Relaxed crystal structures

CuFe2Cr3S8 (R3m), relaxed in r2SCAN:
{"group": "R3m", "cell": {"a": 7.044, "c": 17.001}, "sites": [["Cu", "3a", 0, 0, 0], ["Fe", "3a", 0, 0, 0.2455], ["Fe", "3a", 0, 0, 0.6369], ["Cr", "9b", 0.8364, 0.1636, 0.791], ["S", "3a", 0, 0, 0.3814], ["S", "9b", 0.5104, 0.4896, 0.8724], ["S", "3a", 0, 0, 0.8668], ["S", "9b", 0.16, 0.84, 0.7134]]}

CuFe3Cr2S8 (Imm2), relaxed in r2SCAN:
{"group": "Imm2", "cell": {"a": 7.047, "b": 6.965, "c": 9.912}, "sites": [["Cu", "2a", 0, 0, 0], ["Fe", "2b", 0, 0.5, 0.2442], ["Fe", "4d", 0, 0.2584, 0.6266], ["Cr", "4c", 0.2524, 0, 0.373], ["S", "4d", 0, 0.7643, 0.3798], ["S", "4c", 0.7605, 0, 0.6176], ["S", "4d", 0, 0.7342, 0.8677], ["S", "4c", 0.7405, 0, 0.1321]]}

CuPdCr4S8 (F-43m), relaxed in r2SCAN:
{"group": "F-43m", "cell": {"a": 9.912}, "sites": [["Cu", "4a", 0, 0, 0], ["Pd", "4c", 0.25, 0.25, 0.25], ["Cr", "16e", 0.6265, 0.6265, 0.6265], ["S", "16e", 0.3864, 0.3864, 0.3864], ["S", "16e", 0.8673, 0.8673, 0.8673]]}

CuFe2Cr3S8 (R-3m), relaxed in r2SCAN:
{"group": "R-3m", "cell": {"a": 7.053, "c": 17.094}, "sites": [["Cu", "3a", 0, 0, 0], ["Fe", "6c", 0, 0, 0.3824], ["Cr", "9d", 0.5, 0, 0.5], ["S", "6c", 0, 0, 0.2438], ["S", "18h", 0.1563, 0.8437, 0.0879]]}

Cu2FeCrS4 (I-4), relaxed in r2SCAN:
{"group": "I-4", "cell": {"a": 5.24, "c": 10.541}, "sites": [["Cu", "2a", 0, 0, 0], ["Cu", "2c", 0, 0.5, 0.25], ["Fe", "2b", 0, 0, 0.5], ["Cr", "2d", 0, 0.5, 0.75], ["S", "8g", 0.2538, 0.2456, 0.126]]}
